Relaxed structures from a DFT study of interstitial Si at the 30° Shockley partial in Si (Fd-3m)

They can include metastable forms and reference structures, such as a clean host or a free molecule. Learned potentials proposed many of the starting structures, and made any amorphous part.

The defect in the perfect supercell (Si577, charge -2), relaxed in r2SCAN:
577
Lattice="20.0042 -18.8602 0 20.0042 18.8602 0 0 0 15.3993" pbc="T T T"
Si 20.004 -18.856 -0.002
Si 22.224 -15.714 -0.001
Si 22.215 -13.356 0.002
Si 24.432 -12.565 0.014
Si 24.424 -10.206 0.004
Si 26.63 -9.396 0.01
Si 26.657 -7.046 0.006
Si 28.883 -6.268 0.018
Si 28.89 -3.914 0.005
Si 35.568 -3.917 0
Si 31.116 -3.137 0.001
Si 24.448 -0.78 -0.001
Si 31.117 -0.78 0
Si 37.786 -0.779 -0.001
Si 13.339 -0.003 -0.001
Si 26.67 0.006 0
Si 33.339 0.005 -0.001
Si 13.341 2.353 -0.001
Si 20.005 2.361 -0.001
Si 26.671 2.363 -0.001
Si 33.339 2.362 -0.001
Si 15.562 3.143 -0.001
Si 22.226 3.147 -0.001
Si 28.893 3.147 -0.001
Si 15.566 5.501 0.001
Si 22.228 5.505 0
Si 28.894 5.505 -0.001
Si 11.214 6.216 0.012
Si 17.787 6.288 0.002
Si 24.449 6.291 -0.001
Si 17.785 8.646 -0.001
Si 24.451 8.648 -0.001
Si 20.006 9.433 -0.001
Si 26.672 9.434 -0.001
Si 13.347 11.812 0.001
Si 20.004 11.79 -0.001
Si 15.568 12.587 -0.001
Si 22.225 12.575 -0.001
Si 22.223 14.931 -0.001
Si 17.785 15.725 -0.001
Si 8.847 5.421 0.076
Si 11.176 8.717 0.076
Si 18.89 -15.714 1.923
Si 18.886 -13.357 1.924
Si 25.54 -13.363 1.936
Si 14.445 -12.572 1.923
Si 21.105 -12.57 1.926
Si 14.446 -10.214 1.922
Si 21.104 -10.212 1.926
Si 27.805 -10.227 1.878
Si 10.002 -9.428 1.923
Si 16.668 -9.428 1.922
Si 23.323 -9.425 1.931
Si 10.002 -7.071 1.922
Si 16.669 -7.07 1.922
Si 23.334 -7.066 1.925
Si 30.005 -7.046 1.94
Si 12.224 -6.286 1.922
Si 18.891 -6.283 1.922
Si 25.553 -6.269 1.933
Si 32.232 -6.277 1.927
Si 5.557 -3.928 1.923
Si 12.226 -3.929 1.922
Si 18.892 -3.926 1.923
Si 25.556 -3.915 1.928
Si 32.231 -3.921 1.925
Si 7.779 -3.143 1.923
Si 14.447 -3.144 1.923
Si 21.114 -3.139 1.923
Si 27.779 -3.13 1.929
Si 34.454 -3.137 1.925
Si 1.11 -0.784 1.923
Si 7.78 -0.786 1.923
Si 14.449 -0.787 1.924
Si 21.114 -0.782 1.923
Si 27.78 -0.775 1.927
Si 34.452 -0.781 1.924
Si 3.332 -0.001 1.923
Si 10.007 -0.011 1.927
Si 16.67 0.002 1.923
Si 23.337 0.005 1.924
Si 30.005 0.005 1.925
Si 36.674 0.004 1.924
Si 10.01 2.342 1.935
Si 3.331 2.356 1.923
Si 16.671 2.359 1.924
Si 23.337 2.362 1.924
Si 30.005 2.362 1.924
Si 36.673 2.36 1.923
Si 5.552 3.141 1.924
Si 12.231 3.125 1.932
Si 18.893 3.146 1.924
Si 25.56 3.148 1.924
Si 32.228 3.147 1.924
Si 18.897 5.504 1.927
Si 25.561 5.505 1.924
Si 32.227 5.504 1.923
Si 14.471 6.29 1.934
Si 21.119 6.291 1.925
Si 27.783 6.29 1.923
Si 14.468 8.646 1.938
Si 21.118 8.648 1.924
Si 27.784 8.647 1.923
Si 16.686 9.433 1.93
Si 23.34 9.433 1.924
Si 16.673 11.792 1.925
Si 23.339 11.79 1.924
Si 18.895 12.577 1.925
Si 25.561 12.575 1.924
Si 18.893 14.934 1.924
Si 21.116 15.718 1.924
Si 30.013 -9.395 1.963
Si 12.262 5.479 1.991
Si 7.753 6.273 1.961
Si 20.002 -18.857 3.848
Si 20.001 -16.5 3.848
Si 22.224 -15.714 3.848
Si 15.554 -13.357 3.848
Si 17.775 -12.571 3.849
Si 11.112 -10.213 3.847
Si 17.775 -10.214 3.848
Si 24.455 -10.21 3.844
Si 13.334 -9.429 3.846
Si 19.997 -9.427 3.849
Si 26.684 -9.435 3.816
Si 13.335 -7.072 3.846
Si 20.001 -7.069 3.848
Si 26.671 -7.074 3.846
Si 8.891 -6.285 3.848
Si 15.558 -6.286 3.847
Si 22.223 -6.282 3.849
Si 8.89 -3.929 3.848
Si 15.559 -3.929 3.848
Si 22.225 -3.924 3.848
Si 35.563 -3.925 3.85
Si 4.445 -3.141 3.848
Si 11.116 -3.149 3.85
Si 17.781 -3.141 3.847
Si 31.115 -3.138 3.85
Si 4.444 -0.784 3.848
Si 17.782 -0.784 3.848
Si 31.116 -0.781 3.85
Si 37.784 -0.783 3.849
Si 6.668 0 3.848
Si 20.004 0.003 3.848
Si 33.338 0.004 3.849
Si 6.667 2.358 3.848
Si 20.005 2.361 3.849
Si 26.67 2.365 3.85
Si 33.338 2.361 3.849
Si 8.891 3.14 3.849
Si 15.562 3.144 3.85
Si 22.226 3.148 3.849
Si 28.893 3.148 3.849
Si 35.56 3.146 3.848
Si 22.229 5.505 3.85
Si 28.894 5.505 3.848
Si 24.45 6.292 3.849
Si 31.115 6.29 3.848
Si 24.451 8.649 3.848
Si 26.673 9.433 3.848
Si 20.006 11.792 3.85
Si 26.672 11.79 3.848
Si 15.56 12.577 3.85
Si 22.228 12.577 3.849
Si 22.227 14.935 3.849
Si 17.781 15.72 3.849
Si 22.216 -13.356 3.851
Si 24.435 -12.568 3.855
Si 28.886 -6.27 3.857
Si 28.89 -3.915 3.854
Si 24.446 -3.133 3.851
Si 11.117 -0.794 3.852
Si 24.447 -0.777 3.851
Si 13.34 -0.008 3.852
Si 26.669 0.009 3.851
Si 13.341 2.348 3.856
Si 8.888 5.496 3.865
Si 15.573 5.502 3.859
Si 11.108 6.294 3.873
Si 17.792 6.289 3.855
Si 17.794 8.647 3.854
Si 11.12 8.653 3.867
Si 13.342 9.435 3.852
Si 20.012 9.434 3.852
Si 13.338 11.792 3.85
Si 18.89 -15.715 5.773
Si 18.886 -13.357 5.773
Si 25.558 -13.356 5.773
Si 14.443 -12.572 5.772
Si 21.106 -12.57 5.774
Si 14.443 -10.215 5.772
Si 21.114 -10.212 5.77
Si 27.779 -10.21 5.755
Si 10.002 -9.428 5.773
Si 16.663 -9.429 5.771
Si 23.337 -9.426 5.768
Si 30.002 -9.425 5.778
Si 10.003 -7.072 5.772
Si 16.668 -7.072 5.771
Si 23.336 -7.068 5.772
Si 30.003 -7.067 5.775
Si 12.226 -6.29 5.772
Si 18.889 -6.283 5.772
Si 25.559 -6.283 5.769
Si 32.228 -6.283 5.775
Si 5.558 -3.927 5.773
Si 12.228 -3.934 5.772
Si 18.891 -3.926 5.772
Si 25.558 -3.924 5.772
Si 32.228 -3.925 5.774
Si 7.78 -3.142 5.773
Si 14.448 -3.146 5.774
Si 21.113 -3.138 5.772
Si 27.779 -3.132 5.776
Si 34.451 -3.14 5.774
Si 1.111 -0.783 5.773
Si 7.78 -0.785 5.772
Si 14.45 -0.789 5.776
Si 21.114 -0.781 5.773
Si 27.78 -0.776 5.776
Si 34.45 -0.783 5.774
Si 3.333 0.002 5.772
Si 10.004 -0.003 5.772
Si 16.671 0.001 5.774
Si 23.335 0.009 5.774
Si 30.005 0.005 5.774
Si 36.673 0.002 5.773
Si 3.333 2.36 5.772
Si 10.004 2.354 5.772
Si 16.671 2.359 5.775
Si 23.337 2.365 5.774
Si 30.005 2.362 5.774
Si 36.672 2.36 5.773
Si 5.555 3.146 5.772
Si 12.224 3.145 5.775
Si 18.894 3.146 5.774
Si 32.227 3.146 5.773
Si 25.56 3.151 5.774
Si 12.225 5.504 5.788
Si 18.899 5.504 5.779
Si 25.562 5.507 5.774
Si 32.226 5.503 5.773
Si 7.776 6.293 5.778
Si 14.449 6.29 5.777
Si 21.121 6.29 5.777
Si 27.784 6.29 5.773
Si 14.453 8.648 5.775
Si 21.123 8.647 5.775
Si 27.785 8.647 5.773
Si 16.676 9.433 5.775
Si 23.344 9.434 5.774
Si 16.672 11.791 5.775
Si 23.34 11.791 5.774
Si 18.895 12.577 5.774
Si 25.562 12.576 5.773
Si 18.893 14.934 5.774
Si 21.116 15.72 5.773
Si 20.002 -18.857 7.698
Si 20.001 -16.5 7.697
Si 22.224 -15.714 7.697
Si 15.552 -13.357 7.697
Si 22.22 -13.357 7.696
Si 17.773 -12.571 7.696
Si 24.443 -12.571 7.696
Si 11.111 -10.214 7.698
Si 17.775 -10.214 7.694
Si 24.447 -10.213 7.693
Si 13.334 -9.43 7.697
Si 19.997 -9.427 7.692
Si 26.671 -9.427 7.681
Si 13.336 -7.074 7.697
Si 20.002 -7.069 7.696
Si 26.671 -7.068 7.695
Si 8.891 -6.285 7.697
Si 15.559 -6.288 7.697
Si 22.224 -6.282 7.695
Si 28.892 -6.278 7.698
Si 8.891 -3.928 7.697
Si 15.56 -3.932 7.697
Si 22.225 -3.925 7.696
Si 28.892 -3.92 7.698
Si 35.562 -3.926 7.699
Si 4.445 -3.14 7.698
Si 11.116 -3.148 7.695
Si 17.781 -3.142 7.697
Si 24.446 -3.134 7.694
Si 31.115 -3.139 7.699
Si 4.445 -0.783 7.697
Si 11.117 -0.792 7.694
Si 17.783 -0.785 7.697
Si 24.447 -0.777 7.697
Si 31.116 -0.781 7.699
Si 37.784 -0.783 7.698
Si 6.668 0.002 7.697
Si 13.337 0.001 7.698
Si 20.005 0.003 7.698
Si 26.668 0.011 7.698
Si 33.338 0.004 7.699
Si 6.668 2.359 7.696
Si 13.336 2.36 7.701
Si 20.006 2.36 7.699
Si 26.67 2.366 7.699
Si 33.338 2.361 7.698
Si 8.892 3.143 7.695
Si 15.56 3.145 7.698
Si 22.227 3.148 7.699
Si 28.893 3.148 7.699
Si 35.56 3.146 7.698
Si 8.894 5.502 7.692
Si 15.559 5.503 7.702
Si 22.232 5.505 7.7
Si 28.894 5.505 7.699
Si 11.117 6.286 7.714
Si 17.782 6.289 7.7
Si 24.452 6.292 7.7
Si 31.115 6.29 7.698
Si 11.116 8.644 7.692
Si 17.79 8.647 7.697
Si 24.453 8.649 7.699
Si 13.338 9.432 7.697
Si 20.01 9.434 7.698
Si 26.674 9.434 7.699
Si 13.336 11.79 7.699
Si 20.006 11.791 7.699
Si 26.673 11.791 7.698
Si 15.558 12.577 7.699
Si 22.227 12.577 7.699
Si 22.227 14.935 7.698
Si 17.78 15.72 7.699
Si 18.89 -15.715 9.622
Si 18.884 -13.357 9.619
Si 25.555 -13.358 9.618
Si 14.445 -12.572 9.623
Si 21.102 -12.571 9.616
Si 14.446 -10.215 9.622
Si 21.104 -10.213 9.615
Si 27.789 -10.217 9.597
Si 10.002 -9.428 9.623
Si 16.667 -9.429 9.621
Si 23.323 -9.426 9.611
Si 30.008 -9.42 9.605
Si 10.002 -7.071 9.622
Si 16.669 -7.071 9.622
Si 23.334 -7.067 9.62
Si 30.005 -7.064 9.621
Si 12.225 -6.289 9.621
Si 18.89 -6.284 9.621
Si 25.555 -6.272 9.614
Si 32.229 -6.281 9.623
Si 5.557 -3.927 9.622
Si 12.227 -3.933 9.62
Si 18.892 -3.926 9.622
Si 25.556 -3.916 9.618
Si 32.228 -3.924 9.623
Si 7.779 -3.143 9.622
Si 14.448 -3.147 9.62
Si 21.114 -3.139 9.622
Si 27.779 -3.129 9.619
Si 34.451 -3.14 9.623
Si 1.111 -0.783 9.622
Si 7.78 -0.785 9.621
Si 14.45 -0.79 9.619
Si 21.115 -0.782 9.623
Si 27.78 -0.775 9.621
Si 34.45 -0.782 9.623
Si 3.333 0.002 9.622
Si 10.005 -0.008 9.617
Si 16.671 0.001 9.622
Si 23.337 0.006 9.623
Si 30.005 0.005 9.623
Si 36.673 0.002 9.623
Si 10.01 2.347 9.613
Si 3.332 2.36 9.621
Si 16.672 2.359 9.621
Si 23.338 2.363 9.624
Si 30.005 2.362 9.623
Si 36.672 2.36 9.622
Si 5.554 3.145 9.62
Si 18.894 3.146 9.623
Si 25.56 3.149 9.625
Si 32.228 3.147 9.623
Si 12.225 3.151 9.624
Si 18.899 5.504 9.621
Si 25.562 5.505 9.625
Si 32.227 5.504 9.623
Si 7.772 6.284 9.603
Si 14.441 6.287 9.626
Si 21.12 6.291 9.623
Si 27.784 6.29 9.624
Si 14.461 8.644 9.616
Si 21.121 8.648 9.623
Si 27.785 8.647 9.624
Si 16.68 9.433 9.62
Si 23.342 9.434 9.623
Si 16.672 11.791 9.623
Si 23.34 11.791 9.623
Si 18.894 12.577 9.623
Si 25.562 12.576 9.623
Si 18.893 14.934 9.623
Si 21.116 15.719 9.623
Si 12.212 5.511 9.653
Si 20.002 -18.857 11.547
Si 20.001 -16.5 11.547
Si 22.223 -15.714 11.546
Si 15.555 -13.357 11.547
Si 22.21 -13.356 11.541
Si 17.778 -12.571 11.547
Si 24.427 -12.569 11.532
Si 11.112 -10.213 11.548
Si 17.777 -10.214 11.546
Si 24.425 -10.213 11.536
Si 13.335 -9.429 11.547
Si 19.999 -9.427 11.544
Si 26.634 -9.402 11.477
Si 13.335 -7.072 11.547
Si 20.002 -7.07 11.546
Si 26.664 -7.048 11.538
Si 8.89 -6.285 11.547
Si 15.558 -6.286 11.547
Si 22.224 -6.282 11.545
Si 28.886 -6.265 11.535
Si 8.89 -3.929 11.546
Si 15.559 -3.929 11.547
Si 22.226 -3.925 11.547
Si 28.889 -3.912 11.543
Si 35.564 -3.922 11.549
Si 4.444 -3.143 11.547
Si 11.115 -3.148 11.544
Si 17.781 -3.141 11.547
Si 24.447 -3.136 11.546
Si 31.116 -3.137 11.548
Si 4.442 -0.786 11.547
Si 11.117 -0.794 11.542
Si 17.782 -0.784 11.547
Si 24.448 -0.779 11.548
Si 31.116 -0.78 11.548
Si 37.785 -0.781 11.548
Si 6.665 -0.002 11.546
Si 13.34 -0.009 11.542
Si 20.004 0.003 11.548
Si 26.67 0.006 11.549
Si 33.339 0.005 11.548
Si 13.342 2.346 11.537
Si 6.664 2.354 11.544
Si 20.005 2.36 11.548
Si 26.671 2.363 11.549
Si 33.339 2.362 11.548
Si 8.891 3.123 11.53
Si 15.562 3.143 11.545
Si 22.226 3.147 11.549
Si 28.893 3.147 11.549
Si 35.561 3.146 11.548
Si 8.883 5.472 11.507
Si 15.572 5.502 11.539
Si 22.228 5.505 11.549
Si 28.894 5.505 11.549
Si 17.791 6.289 11.545
Si 24.449 6.291 11.549
Si 31.116 6.29 11.548
Si 17.791 8.647 11.544
Si 24.45 8.648 11.549
Si 11.138 8.663 11.51
Si 13.356 9.44 11.534
Si 20.01 9.434 11.547
Si 26.672 9.433 11.548
Si 13.34 11.796 11.546
Si 20.005 11.791 11.548
Si 26.672 11.79 11.548
Si 15.561 12.581 11.548
Si 22.227 12.577 11.548
Si 22.226 14.933 11.548
Si 17.782 15.721 11.548
Si 11.091 6.304 11.591
Si 30.05 -9.342 13.394
Si 7.715 6.22 13.393
Si 18.892 -15.713 13.472
Si 18.89 -13.356 13.472
Si 25.483 -13.381 13.472
Si 14.445 -12.572 13.472
Si 21.11 -12.569 13.472
Si 14.446 -10.214 13.472
Si 21.109 -10.211 13.469
Si 27.68 -10.139 13.457
Si 10.002 -9.428 13.472
Si 16.668 -9.428 13.471
Si 23.329 -9.424 13.469
Si 10.002 -7.071 13.472
Si 16.669 -7.071 13.472
Si 23.334 -7.066 13.471
Si 30.003 -6.988 13.477
Si 12.225 -6.286 13.472
Si 18.891 -6.284 13.471
Si 25.555 -6.277 13.47
Si 32.245 -6.266 13.473
Si 5.556 -3.928 13.472
Si 12.226 -3.929 13.471
Si 18.892 -3.926 13.472
Si 25.557 -3.92 13.47
Si 32.235 -3.913 13.475
Si 7.779 -3.144 13.471
Si 14.447 -3.143 13.472
Si 21.114 -3.139 13.472
Si 27.78 -3.136 13.475
Si 34.457 -3.132 13.474
Si 1.107 -0.788 13.472
Si 7.78 -0.786 13.47
Si 14.448 -0.786 13.472
Si 21.114 -0.782 13.473
Si 27.782 -0.779 13.474
Si 34.454 -0.777 13.473
Si 3.328 -0.006 13.472
Si 10.006 -0.009 13.465
Si 16.67 0.002 13.472
Si 23.337 0.005 13.473
Si 30.005 0.004 13.474
Si 36.677 0.006 13.473
Si 3.324 2.35 13.473
Si 10.013 2.344 13.452
Si 16.671 2.36 13.472
Si 23.337 2.362 13.474
Si 30.005 2.361 13.473
Si 36.675 2.362 13.473
Si 5.545 3.125 13.47
Si 12.239 3.123 13.464
Si 18.893 3.146 13.473
Si 25.56 3.148 13.474
Si 32.228 3.146 13.473
Si 12.266 5.472 13.46
Si 18.895 5.504 13.474
Si 25.561 5.505 13.474
Si 32.228 5.503 13.473
Si 14.472 6.283 13.466
Si 21.117 6.29 13.474
Si 27.784 6.29 13.473
Si 14.464 8.642 13.456
Si 21.118 8.647 13.473
Si 27.784 8.647 13.473
Si 16.681 9.433 13.468
Si 23.34 9.433 13.473
Si 16.671 11.791 13.472
Si 23.339 11.79 13.473
Si 18.894 12.576 13.473
Si 25.561 12.575 13.473
Si 18.892 14.933 13.473
Si 21.114 15.716 13.473
Si 9.445 7.47 14.435
Si 20.002 -16.499 15.398
Si 15.556 -13.356 15.397
Si 17.778 -12.571 15.397
Si 11.112 -10.213 15.397
Si 17.778 -10.213 15.396
Si 13.335 -9.429 15.397
Si 20.001 -9.427 15.396
Si 13.335 -7.072 15.397
Si 20.002 -7.069 15.396
Si 8.89 -6.285 15.397
Si 15.558 -6.286 15.396
Si 22.225 -6.283 15.397
Si 8.89 -3.927 15.397
Si 15.559 -3.928 15.397
Si 22.226 -3.925 15.397
Si 4.442 -3.147 15.397
Si 11.114 -3.144 15.396
Si 17.781 -3.141 15.397
Si 24.448 -3.138 15.398
Si 4.439 -0.792 15.397
Si 11.115 -0.787 15.395
Si 17.782 -0.784 15.397
Si 6.661 -0.011 15.395
Si 20.004 0.003 15.398
Si 6.651 2.342 15.397
Si 8.893 3.065 15.392
Si 35.561 3.147 15.398
Si 31.116 6.29 15.398
Si 13.413 9.458 15.397
Si 26.672 11.791 15.398
